Relaxed surfaces of SiB39GeAs39 (Pmm2)

Miller indices refer to the conventional cell with roughly a = 3.4 Å, b = 16.9 Å, c = 19.2 Å. A slab's termination, or an adsorbate's site, needn't be the most stable one. Unless it was free, the lattice is the bulk crystal's, which may come from another functional.

A (010) slab (39 As, 39 B, 1 Ge and 1 Si atoms), relaxed in r2SCAN with the first 32 atoms held:
80
Lattice="3.3953 0 0 0 19.2229 0 0 0 29.341" pbc="T T F"
As 0 1.214 12.039
B 1.698 2.417 12.039
As 0 6.024 12.039
B 1.698 7.22 12.039
As 0 10.829 12.039
B 1.698 12.025 12.039
As 0 15.621 12.039
B 1.698 16.823 12.039
B 0 0.007 13.721
As 1.698 3.625 13.729
B 0 4.826 13.732
As 1.698 8.429 13.724
B 0 9.621 13.725
As 1.698 13.22 13.735
B 0 14.42 13.734
As 1.698 18.025 13.729
As 0 1.214 15.402
B 1.698 2.423 15.42
As 0 6.051 15.413
B 1.698 7.241 15.42
As 0 10.808 15.422
B 1.698 11.999 15.418
As 0 15.615 15.43
B 1.698 16.823 15.423
B 0 0.003 17.081
As 1.698 3.683 17.085
B 0 4.868 17.103
As 1.698 8.426 17.128
B 0 9.621 17.128
As 1.698 13.184 17.108
B 0 14.368 17.101
As 1.698 18.013 17.124
As 1.698 3.534 6.815
As 1.698 8.338 6.813
As 1.698 13.145 6.813
As 1.698 17.951 6.814
B 0 9.334 7.348
B 0 14.141 7.348
B 0 18.946 7.35
B 0 4.53 7.35
B 1.698 2.41 8.648
B 1.698 7.216 8.648
B 1.698 12.02 8.646
B 1.698 16.826 8.647
As 0 1.235 8.657
As 0 6.043 8.657
As 0 10.846 8.655
As 0 15.653 8.656
As 1.698 3.612 10.34
As 1.698 8.418 10.34
As 1.698 13.22 10.339
As 1.698 18.025 10.342
B 0 -0.001 10.361
B 0 4.808 10.361
B 0 9.614 10.361
B 0 14.415 10.357
As 0 1.294 18.742
B 1.698 2.483 18.744
As 0 6.032 18.817
B 1.698 7.22 18.805
As 0 10.797 18.821
B 1.698 11.979 18.785
As 0 15.572 18.808
B 1.698 16.774 18.796
As 1.698 3.644 20.472
B 0 4.822 20.498
As 1.698 8.437 20.515
B 0 9.609 20.526
As 1.698 13.19 20.475
B 0 14.359 20.509
Ge 1.698 17.761 20.652
Si 0 0.126 20.799
B 1.698 6.917 21.813
B 1.698 11.71 21.819
B 1.698 2.279 21.946
B 1.698 16.269 21.993
As 0 5.918 22.343
As 0 10.719 22.367
As 0 15.243 22.478
As 0 1.468 22.75

A (021) slab (78 As, 78 B, 2 Ge and 2 Si atoms), relaxed in r2SCAN with the first 97 atoms held:
160
Lattice="3.3953 0 0 0 42.0308 0 0 0 31.8105" pbc="T T F"
As 1.698 15.947 11.272
As 0 2.798 11.444
B 1.698 19.906 11.392
Si 0 6.863 11.564
As 1.698 31.878 11.644
B 1.698 35.869 11.729
As 0 18.816 11.87
B 0 22.802 11.954
Ge 1.698 5.512 12.161
B 1.698 9.871 12.161
As 0 34.777 12.204
B 0 38.736 12.331
As 1.698 21.703 12.438
B 1.698 25.684 12.533
As 0 8.836 12.725
B 0 12.703 12.733
As 1.698 37.643 12.813
B 1.698 41.608 12.92
As 0 24.585 13.019
B 0 28.565 13.099
As 1.698 11.626 13.228
B 1.698 15.553 13.313
As 0 40.516 13.405
B 0 2.454 13.512
As 1.698 27.467 13.594
B 1.698 31.462 13.676
As 0 14.467 13.801
B 0 18.415 13.902
As 1.698 1.36 13.995
As 0 30.349 14.149
B 1.698 5.299 14.193
B 0 34.379 14.228
As 1.698 17.325 14.384
B 1.698 21.296 14.472
As 0 4.214 14.65
B 0 8.262 14.718
As 1.698 33.288 14.69
B 1.698 37.239 14.852
As 0 20.201 14.956
B 0 24.171 15.054
As 1.698 7.135 15.17
B 1.698 11.147 15.26
As 0 36.144 15.332
B 0 40.112 15.444
As 1.698 23.073 15.541
B 1.698 27.052 15.628
As 0 10.047 15.765
B 0 14.026 15.833
As 1.698 39.019 15.927
B 1.698 0.955 16.038
As 0 25.949 16.123
B 0 29.92 16.174
As 1.698 12.929 16.322
B 1.698 16.901 16.414
As 0 41.892 16.518
B 0 3.81 16.664
As 1.698 28.828 16.703
B 1.698 32.894 16.706
As 0 15.806 16.898
B 0 19.778 16.986
As 1.698 2.724 17.136
As 0 31.781 17.092
B 1.698 6.734 17.206
B 0 35.74 17.376
As 1.698 18.687 17.467
B 1.698 22.637 17.574
As 0 5.626 17.689
B 0 9.623 17.791
As 1.698 34.644 17.86
B 1.698 38.615 17.966
As 0 21.549 18.058
B 0 25.484 18.155
As 1.698 8.517 18.27
B 1.698 12.507 18.355
As 0 37.523 18.453
As 1.698 24.404 18.641
B 0 41.487 18.557
B 1.698 28.314 18.718
As 0 11.406 18.841
B 0 15.394 18.93
As 1.698 40.395 19.041
B 1.698 2.322 19.16
As 0 27.245 19.212
Si 0 31.311 19.332
As 1.698 14.294 19.412
B 1.698 18.286 19.498
As 0 1.232 19.639
B 0 5.218 19.723
Ge 1.698 29.96 19.929
B 1.698 34.318 19.929
As 0 17.194 19.972
B 0 21.153 20.099
As 1.698 4.119 20.207
B 1.698 8.101 20.302
As 0 33.283 20.493
B 0 37.15 20.501
As 1.698 20.06 20.581
As 1.698 24.609 7.308
B 0 25.721 7.402
B 1.698 28.672 7.761
As 0 27.654 7.918
B 0 31.551 8.316
As 1.698 30.528 8.474
As 0 17.305 8.667
B 1.698 18.417 8.749
B 1.698 34.416 8.895
B 0 21.374 9.145
As 0 33.392 9.056
As 1.698 20.355 9.25
B 1.698 24.288 9.418
B 0 37.286 9.457
As 1.698 36.266 9.609
As 0 23.212 9.912
As 1.698 10.055 10.038
B 0 27.165 10.039
B 1.698 40.138 10.048
B 0 11.173 10.098
As 0 39.121 10.208
B 1.698 14.126 10.481
As 1.698 26.069 10.49
As 0 13.112 10.583
B 1.698 30.073 10.603
B 0 0.959 10.687
B 0 17.03 10.79
As 1.698 41.973 10.79
As 0 28.972 11.054
B 0 32.971 11.186
B 1.698 3.773 11.296
B 1.698 24.042 20.663
As 0 7.01 20.77
B 0 11.003 20.88
As 1.698 36.09 20.905
As 0 22.963 21.122
B 1.698 40.014 21.103
As 1.698 9.9 21.34
B 0 26.819 21.314
B 1.698 13.88 21.446
As 0 38.936 21.492
B 0 0.847 21.704
As 1.698 25.749 21.79
B 1.698 29.208 21.783
As 0 12.783 21.938
B 0 16.82 22.001
As 1.698 41.799 22.094
B 1.698 3.726 22.272
As 1.698 15.724 22.457
As 0 2.649 22.67
B 1.698 19.607 22.664
As 0 28.506 22.651
B 0 6.609 22.837
B 0 22.099 22.925
As 0 18.541 23.135
As 1.698 5.532 23.24
B 1.698 9.503 23.406
As 0 8.42 23.796
As 1.698 21.419 23.803
B 0 12.358 24.017
B 1.698 14.854 24.255
As 1.698 11.29 24.418
As 0 14.173 25.142

A (031) slab (78 As, 78 B, 2 Ge and 2 Si atoms), relaxed in r2SCAN with the first 61 atoms held:
160
Lattice="3.3953 0 0 0 60.1182 0 0 0 24.6805" pbc="T T F"
B 0 18.614 10.35
As 0 25.044 10.394
As 1.698 42.451 10.42
B 1.698 36.193 10.502
As 0 60.014 10.544
B 0 53.783 10.602
B 1.698 11.256 10.743
As 1.698 17.466 10.688
As 0 35.05 10.836
B 0 28.877 10.901
As 1.698 52.64 10.938
B 1.698 46.396 11.02
B 0 3.827 11.108
As 0 10.108 11.076
As 1.698 27.746 11.253
B 1.698 21.347 11.393
B 0 38.992 11.434
As 0 45.242 11.36
As 1.698 2.675 11.491
B 1.698 56.542 11.555
B 0 14.028 11.7
As 0 20.212 11.706
B 1.698 31.629 11.845
As 1.698 37.84 11.772
As 0 55.401 11.894
B 1.698 6.708 12.02
As 1.698 12.881 12.038
B 0 49.185 11.964
As 0 30.489 12.189
As 0 5.554 12.258
B 0 24.217 12.296
As 1.698 48.032 12.299
B 1.698 41.775 12.381
B 0 59.291 12.499
As 1.698 23.041 12.598
B 1.698 16.801 12.661
As 0 40.623 12.721
B 0 34.391 12.799
As 1.698 58.157 12.841
B 1.698 51.979 12.9
As 0 15.654 12.996
B 0 9.443 13.051
As 1.698 33.248 13.136
B 1.698 27.008 13.207
As 0 50.835 13.229
B 0 44.559 13.314
B 1.698 1.906 13.422
As 1.698 8.294 13.389
As 0 25.852 13.565
B 0 19.551 13.65
B 1.698 37.174 13.737
As 1.698 43.406 13.663
As 0 0.782 13.775
B 0 54.745 13.867
B 1.698 12.217 14.008
As 1.698 18.413 13.978
B 0 29.789 14.147
As 0 36.026 14.075
As 1.698 53.598 14.203
As 0 11.072 14.349
B 1.698 47.358 14.261
As 1.698 41.69 7.165
As 0 58.982 7.166
As 1.698 16.293 7.291
B 1.698 60.073 7.402
B 0 17.389 7.525
As 0 34.047 7.459
As 1.698 51.583 7.573
As 0 9.058 7.667
B 1.698 35.14 7.689
B 0 52.677 7.797
B 1.698 10.144 7.911
As 1.698 26.627 7.938
As 0 44.108 8.009
B 0 2.833 8.108
B 0 27.725 8.131
As 1.698 1.796 8.182
B 1.698 45.235 8.152
As 0 19.241 8.293
B 1.698 20.3 8.393
Si 0 23.514 8.535
As 1.698 36.98 8.469
B 0 38.037 8.474
As 0 54.53 8.545
B 1.698 55.575 8.559
As 1.698 11.982 8.694
B 0 13.009 8.734
As 0 29.587 8.847
B 1.698 30.627 8.877
As 0 4.594 9.019
B 1.698 40.916 9.048
As 1.698 47.079 8.966
B 0 48.133 8.988
B 1.698 5.624 9.066
B 0 58.404 9.229
B 1.698 15.841 9.395
Ge 1.698 22.05 9.352
As 0 39.772 9.418
B 0 33.453 9.521
B 1.698 51.001 9.638
As 1.698 57.274 9.573
B 0 8.498 9.734
As 0 14.716 9.743
As 1.698 32.336 9.866
B 1.698 26.139 10.028
As 0 49.862 9.976
As 1.698 7.362 10.051
B 0 43.59 10.099
B 1.698 1.033 10.238
Si 0 4.851 14.542
As 1.698 28.635 14.488
B 1.698 22.398 14.582
As 0 46.194 14.597
B 0 39.997 14.703
B 1.698 57.513 14.811
Ge 1.698 3.332 14.921
As 0 21.254 14.883
B 0 15.036 14.963
As 1.698 38.843 15
B 1.698 32.611 15.113
As 0 56.387 15.121
B 0 50.187 15.207
B 1.698 7.738 15.35
As 1.698 13.9 15.252
As 0 31.46 15.41
As 1.698 49.042 15.505
B 0 25.133 15.57
B 1.698 42.733 15.634
B 0 0.047 15.77
As 1.698 23.998 15.869
As 0 6.716 15.98
B 1.698 17.67 15.953
B 0 35.304 16.045
As 0 41.574 16.029
B 1.698 52.862 16.173
As 1.698 59.036 16.183
B 0 10.599 16.374
As 0 16.549 16.372
B 0 20.127 16.545
B 1.698 27.94 16.463
As 1.698 34.151 16.486
B 0 45.515 16.604
As 0 51.731 16.572
B 1.698 2.319 16.655
As 0 26.824 16.733
B 1.698 37.729 16.67
As 1.698 9.289 16.764
As 1.698 44.4 16.825
B 0 55.284 16.802
B 1.698 12.883 16.969
B 0 30.352 17.08
B 1.698 47.943 17.178
As 1.698 19.333 17.317
As 0 1.494 17.404
B 0 8.266 17.547
As 0 36.928 17.453
As 1.698 54.491 17.588
As 0 12.11 17.815
As 1.698 29.554 17.879
As 0 47.151 17.979

A (031) slab (78 As, 78 B, 2 Ge and 2 Si atoms), relaxed in r2SCAN with the first 61 atoms held:
160
Lattice="3.3953 0 0 0 60.1182 0 0 0 24.6805" pbc="T T F"
B 0 18.614 10.35
As 0 25.044 10.394
As 1.698 42.451 10.42
B 1.698 36.193 10.502
As 0 60.014 10.544
B 0 53.783 10.602
B 1.698 11.256 10.743
As 1.698 17.466 10.688
As 0 35.05 10.836
B 0 28.877 10.901
As 1.698 52.64 10.938
B 1.698 46.396 11.02
B 0 3.827 11.108
As 0 10.108 11.076
As 1.698 27.746 11.253
B 1.698 21.347 11.393
B 0 38.992 11.434
As 0 45.242 11.36
As 1.698 2.675 11.491
B 1.698 56.542 11.555
B 0 14.028 11.7
As 0 20.212 11.706
B 1.698 31.629 11.845
As 1.698 37.84 11.772
As 0 55.401 11.894
B 1.698 6.708 12.02
As 1.698 12.881 12.038
B 0 49.185 11.964
As 0 30.489 12.189
As 0 5.554 12.258
B 0 24.217 12.296
As 1.698 48.032 12.299
B 1.698 41.775 12.381
B 0 59.291 12.499
As 1.698 23.041 12.598
B 1.698 16.801 12.661
As 0 40.623 12.721
B 0 34.391 12.799
As 1.698 58.157 12.841
B 1.698 51.979 12.9
As 0 15.654 12.996
B 0 9.443 13.051
As 1.698 33.248 13.136
B 1.698 27.008 13.207
As 0 50.835 13.229
B 0 44.559 13.314
B 1.698 1.906 13.422
As 1.698 8.294 13.389
As 0 25.852 13.565
B 0 19.551 13.65
B 1.698 37.174 13.737
As 1.698 43.406 13.663
As 0 0.782 13.775
B 0 54.745 13.867
B 1.698 12.217 14.008
As 1.698 18.413 13.978
B 0 29.789 14.147
As 0 36.026 14.075
As 1.698 53.598 14.203
As 0 11.072 14.349
B 1.698 47.358 14.261
As 1.698 41.687 7.168
As 0 58.983 7.171
As 1.698 16.294 7.287
B 1.698 60.076 7.405
B 0 17.39 7.519
As 0 34.043 7.46
As 1.698 51.58 7.572
As 0 9.065 7.665
B 1.698 35.137 7.691
B 0 52.674 7.796
B 1.698 10.151 7.907
As 1.698 26.642 7.934
As 0 44.12 8.021
B 0 2.838 8.105
B 0 27.735 8.128
As 1.698 1.798 8.181
B 1.698 45.24 8.164
As 0 19.238 8.293
B 1.698 20.296 8.383
Si 0 23.572 8.468
As 1.698 36.978 8.47
B 0 38.035 8.476
As 0 54.526 8.549
B 1.698 55.57 8.564
As 1.698 11.986 8.695
B 0 13.017 8.732
As 0 29.593 8.85
B 1.698 30.629 8.878
As 0 4.596 9.021
B 1.698 40.911 9.049
As 1.698 47.086 8.962
B 0 48.138 8.98
B 1.698 5.634 9.055
B 0 58.402 9.233
B 1.698 15.844 9.393
Ge 1.698 22.032 9.361
As 0 39.769 9.422
B 0 33.454 9.523
B 1.698 51.001 9.639
As 1.698 57.272 9.576
B 0 8.5 9.732
As 0 14.721 9.742
As 1.698 32.337 9.868
As 1.698 7.366 10.047
B 1.698 26.14 10.026
As 0 49.863 9.976
B 0 43.589 10.1
B 1.698 1.034 10.236
Si 0 4.851 14.545
As 1.698 28.635 14.489
B 1.698 22.404 14.58
As 0 46.195 14.596
B 0 39.99 14.7
B 1.698 57.514 14.81
Ge 1.698 3.347 14.911
As 0 21.258 14.883
B 0 15.033 14.965
As 1.698 38.846 14.999
B 1.698 32.606 15.111
As 0 56.389 15.12
B 0 50.188 15.205
B 1.698 7.738 15.348
As 1.698 13.898 15.255
As 0 31.463 15.409
As 1.698 49.044 15.505
B 0 25.143 15.565
B 1.698 42.72 15.644
B 0 0.051 15.774
As 1.698 24.003 15.873
As 0 6.708 15.983
B 1.698 17.671 15.951
As 0 41.575 16.013
B 0 35.299 16.055
B 1.698 52.866 16.18
As 1.698 59.043 16.174
B 0 10.588 16.376
As 0 16.548 16.372
B 0 20.131 16.544
B 1.698 27.943 16.475
As 1.698 34.17 16.456
B 1.698 2.326 16.644
B 0 45.509 16.6
As 0 51.738 16.564
As 1.698 9.296 16.738
As 0 26.828 16.735
B 1.698 37.732 16.669
As 1.698 44.393 16.828
B 0 55.289 16.8
B 1.698 12.878 16.972
B 0 30.358 17.081
B 1.698 47.94 17.176
As 1.698 19.335 17.314
As 0 1.505 17.395
As 0 36.938 17.451
B 0 8.277 17.64
As 1.698 54.497 17.586
As 0 12.107 17.816
As 1.698 29.565 17.88
As 0 47.148 17.974
